Relaxed structures: Fm-3m TbAs(100) on P6/mmm HfB2(10-11)

7 cells of TbAs(100) on 9 of HfB2(10-11), with [013] along [1-210]; the film is strained by +3.6% and +1.1% in the plane and −0.5% along its normal. The learned potential PET-MAD placed the film on the substrate, for up to three pairs of terminations. DFT then relaxed up to 6 Å on each side of the interface, with the rest of the substrate held and the rest of the film rigid, and the same atoms of each slab alone.

The interface (28 As, 108 B, 54 Hf and 28 Tb atoms), relaxed in r2SCAN+rVV10:
218
Lattice="-9.3983 0 0 1.5664 -13.2269 0 0 0 35.84" pbc="T T F"
B -7.83 -10.952 6.845
B -4.697 -10.952 6.845
B -1.564 -10.952 6.845
B -6.264 -6.543 6.845
B -3.131 -6.543 6.845
B 0.002 -6.543 6.845
B -7.83 -2.134 6.845
B -4.697 -2.134 6.845
B -1.565 -2.134 6.845
Hf -6.265 -12.802 7.103
Hf -3.132 -12.802 7.103
Hf 0.001 -12.802 7.103
Hf -7.831 -8.393 7.103
Hf -4.698 -8.393 7.103
Hf -1.565 -8.393 7.103
Hf -6.265 -3.984 7.103
Hf -3.132 -3.984 7.103
Hf 0.001 -3.984 7.103
B -6.264 -10.325 7.326
B -3.131 -10.325 7.326
B 0.002 -10.325 7.326
B -7.83 -5.916 7.326
B -4.697 -5.916 7.326
B -1.565 -5.916 7.326
B -6.264 -1.507 7.326
B -3.131 -1.507 7.326
B 0.002 -1.507 7.326
B -6.266 -9.182 8.856
B -3.133 -9.182 8.856
B 0 -9.182 8.856
B -7.832 -4.773 8.856
B -4.699 -4.773 8.856
B -1.566 -4.773 8.856
B -6.266 -0.364 8.856
B -3.133 -0.364 8.856
B 0 -0.364 8.856
Hf -7.832 -11.099 9.242
Hf -4.7 -11.099 9.242
Hf -1.567 -11.099 9.242
Hf -6.266 -6.69 9.242
Hf -3.133 -6.69 9.242
Hf -0.001 -6.69 9.242
Hf -7.832 -2.281 9.242
Hf -4.7 -2.281 9.242
Hf -1.567 -2.281 9.242
B -6.266 -13.014 9.541
B -3.133 -13.014 9.541
B -0.001 -13.014 9.541
B -7.833 -8.605 9.541
B -4.7 -8.605 9.541
B -1.567 -8.605 9.541
B -6.266 -4.196 9.541
B -3.134 -4.196 9.541
B -0.001 -4.196 9.541
B -6.265 -11.9 10.991
B -3.132 -11.9 10.991
B 0 -11.9 10.991
B -7.832 -7.491 10.991
B -4.699 -7.491 10.991
B -1.566 -7.491 10.991
B -6.265 -3.082 10.991
B -3.132 -3.082 10.991
B 0 -3.082 10.991
Hf -6.266 -9.411 11.342
Hf -3.133 -9.411 11.342
Hf 0 -9.411 11.342
Hf -7.832 -5.002 11.342
Hf -4.699 -5.002 11.342
Hf -1.566 -5.002 11.342
Hf -6.266 -0.593 11.342
Hf -3.133 -0.593 11.342
Hf 0 -0.593 11.342
B -7.832 -11.344 11.691
B -4.699 -11.344 11.691
B -1.566 -11.344 11.691
B -6.266 -6.935 11.691
B -3.133 -6.935 11.691
B 0 -6.935 11.691
B -7.832 -2.526 11.691
B -4.699 -2.526 11.691
B -1.566 -2.526 11.691
B -7.832 -10.231 13.117
B -4.699 -10.231 13.117
B -1.566 -10.231 13.117
B -6.266 -5.822 13.117
B -3.133 -5.822 13.117
B 0 -5.822 13.117
B -7.832 -1.413 13.117
B -4.699 -1.413 13.117
B -1.566 -1.413 13.117
Hf -6.269 -12.155 13.483
Hf -3.136 -12.158 13.47
Hf 0.005 -12.154 13.47
Hf -7.833 -7.746 13.496
Hf -4.705 -7.748 13.482
Hf -1.558 -7.748 13.481
Hf -6.274 -3.339 13.475
Hf -3.131 -3.344 13.463
Hf 0.002 -3.34 13.474
B -6.272 -9.67 13.834
B -3.131 -9.667 13.826
B 0.007 -9.669 13.84
B -7.835 -5.268 13.832
B -4.705 -5.262 13.822
B -1.559 -5.261 13.824
B -6.274 -0.853 13.827
B 0.002 -0.853 13.826
B -3.131 -0.847 13.817
B -7.834 -12.975 15.279
B -4.703 -12.97 15.284
B -1.569 -12.964 15.257
B -6.27 -8.564 15.294
B -3.13 -8.557 15.278
B 0.005 -8.567 15.313
B -7.835 -4.155 15.261
B -4.703 -4.146 15.258
B -1.567 -4.148 15.259
Hf -4.703 -10.481 15.605
Hf -1.56 -10.474 15.594
Hf -6.277 -6.079 15.641
Hf -3.131 -6.06 15.573
Hf -0.002 -6.085 15.642
Hf -7.842 -1.673 15.635
Hf -4.704 -1.657 15.581
Hf -1.566 -1.663 15.583
Hf -7.831 -10.489 15.651
B -3.123 -3.573 15.946
B -6.269 -12.412 15.997
B -3.125 -12.4 15.964
B -0.01 -12.403 15.969
B -7.831 -8.003 16.038
B -4.7 -7.99 15.983
B -1.556 -7.989 15.995
B -6.272 -3.587 15.966
B -0.012 -3.596 15.985
B -3.123 -11.259 17.381
B -0.019 -11.314 17.43
B -4.684 -6.854 17.424
B -1.592 -6.837 17.397
B -6.263 -2.482 17.431
B -3.134 -2.431 17.372
B -6.253 -11.314 17.502
B -0.025 -2.505 17.472
B -7.824 -6.92 17.567
Hf -6.189 -8.822 17.743
Hf -7.814 -4.408 17.669
Hf -4.672 -4.36 17.698
Hf -1.623 -4.354 17.738
Hf -0.008 -0.003 17.716
Hf -1.602 -13.193 17.762
Hf -3.138 -8.769 17.759
Hf -0.019 -8.809 17.842
Hf -6.226 0.001 17.76
B -3.137 -6.267 17.928
B -4.699 -1.918 17.923
B -4.675 -10.778 17.966
B -1.576 -10.667 17.965
B -1.586 -1.834 18.016
B -7.831 -10.796 18.132
B -6.238 -6.365 18.122
B -7.844 -2.016 18.112
B -0.014 -6.281 18.227
As -6.267 -5.081 19.958
As -8.066 -1.07 20.025
As 1.036 -10.503 20.2
Tb -5.677 -11.485 20.333
As -4.568 -8.852 20.28
As -0.676 -7.085 20.266
Tb -5.295 -2.251 20.34
As -2.731 -12.813 20.396
Tb -3.461 -6.175 20.429
As -2.481 -3.406 20.419
Tb -1.81 -10.121 20.533
Tb -7.337 -7.721 20.48
Tb 0.228 -4.159 20.493
Tb -1.606 -0.626 20.611
As -5.514 -11.778 23.245
Tb -2.749 -12.754 23.275
Tb 1.12 -10.817 23.254
As -1.685 -9.887 23.312
Tb -4.497 -8.935 23.274
As -7.262 -7.981 23.302
Tb -0.66 -7.065 23.258
As -3.478 -6.136 23.296
Tb -6.258 -5.168 23.323
As 0.366 -4.221 23.288
Tb -2.497 -3.348 23.282
As -5.296 -2.37 23.253
Tb -8.048 -1.369 23.293
As -1.438 -0.448 23.34
As -2.685 -12.733 26.145
As 1.119 -10.844 26.145
As -4.475 -8.954 26.145
As -0.671 -7.065 26.145
As -6.266 -5.175 26.145
As -2.461 -3.285 26.145
As -8.056 -1.396 26.145
Tb -5.48 -11.786 26.176
Tb -1.676 -9.896 26.176
Tb -7.27 -8.007 26.176
Tb -3.466 -6.117 26.176
Tb 0.338 -4.228 26.176
Tb -5.256 -2.338 26.176
Tb -1.452 -0.449 26.176
Tb -2.686 -12.73 28.945
Tb 1.118 -10.841 28.945
Tb -4.476 -8.951 28.945
Tb -0.672 -7.062 28.945
Tb -6.266 -5.172 28.945
Tb -2.462 -3.283 28.945
Tb -8.056 -1.393 28.945
As -5.48 -11.786 29.085
As -1.676 -9.896 29.085
As -7.27 -8.007 29.085
As -3.466 -6.117 29.085
As 0.338 -4.228 29.085
As -5.256 -2.338 29.085
As -1.452 -0.448 29.085

The strained slab of Fm-3m TbAs(100) alone (28 As and 28 Tb atoms), relaxed in r2SCAN+rVV10:
56
Lattice="-9.3983 0 0 1.5664 -13.2269 0 0 0 22.4" pbc="T T F"
As -2.719 -12.793 6.833
As 1.085 -10.904 6.833
As -4.509 -9.014 6.833
As -0.705 -7.125 6.833
As -6.3 -5.235 6.833
As -2.495 -3.345 6.833
As -8.09 -1.456 6.833
Tb -5.519 -11.848 6.978
Tb -1.715 -9.959 6.978
Tb -7.309 -8.069 6.978
Tb -3.505 -6.18 6.978
Tb 0.299 -4.29 6.978
Tb -5.295 -2.401 6.978
Tb -1.491 -0.511 6.978
Tb -2.72 -12.795 9.741
Tb 1.084 -10.906 9.741
Tb -4.51 -9.016 9.741
Tb -0.706 -7.127 9.741
Tb -6.301 -5.237 9.741
Tb -2.496 -3.347 9.741
Tb -8.091 -1.458 9.741
As -5.518 -11.85 9.781
As -1.713 -9.961 9.781
As -7.308 -8.071 9.781
As -3.504 -6.181 9.781
As 0.3 -4.292 9.781
As -5.294 -2.402 9.781
As -1.49 -0.513 9.781
As -2.721 -12.798 12.627
As 1.083 -10.909 12.627
As -4.511 -9.019 12.627
As -0.707 -7.13 12.627
As -6.302 -5.24 12.627
As -2.498 -3.35 12.627
As -8.092 -1.461 12.627
Tb -5.516 -11.851 12.657
Tb -1.712 -9.962 12.657
Tb -7.306 -8.072 12.657
Tb -3.502 -6.183 12.657
Tb 0.302 -4.293 12.657
Tb -5.292 -2.403 12.657
Tb -1.488 -0.514 12.657
Tb -2.722 -12.795 15.427
Tb 1.082 -10.906 15.427
Tb -4.512 -9.016 15.427
Tb -0.708 -7.127 15.427
Tb -6.302 -5.237 15.427
Tb -2.498 -3.348 15.427
Tb -8.092 -1.458 15.427
As -5.516 -11.851 15.567
As -1.712 -9.961 15.567
As -7.306 -8.072 15.567
As -3.502 -6.182 15.567
As 0.302 -4.293 15.567
As -5.292 -2.403 15.567
As -1.488 -0.513 15.567
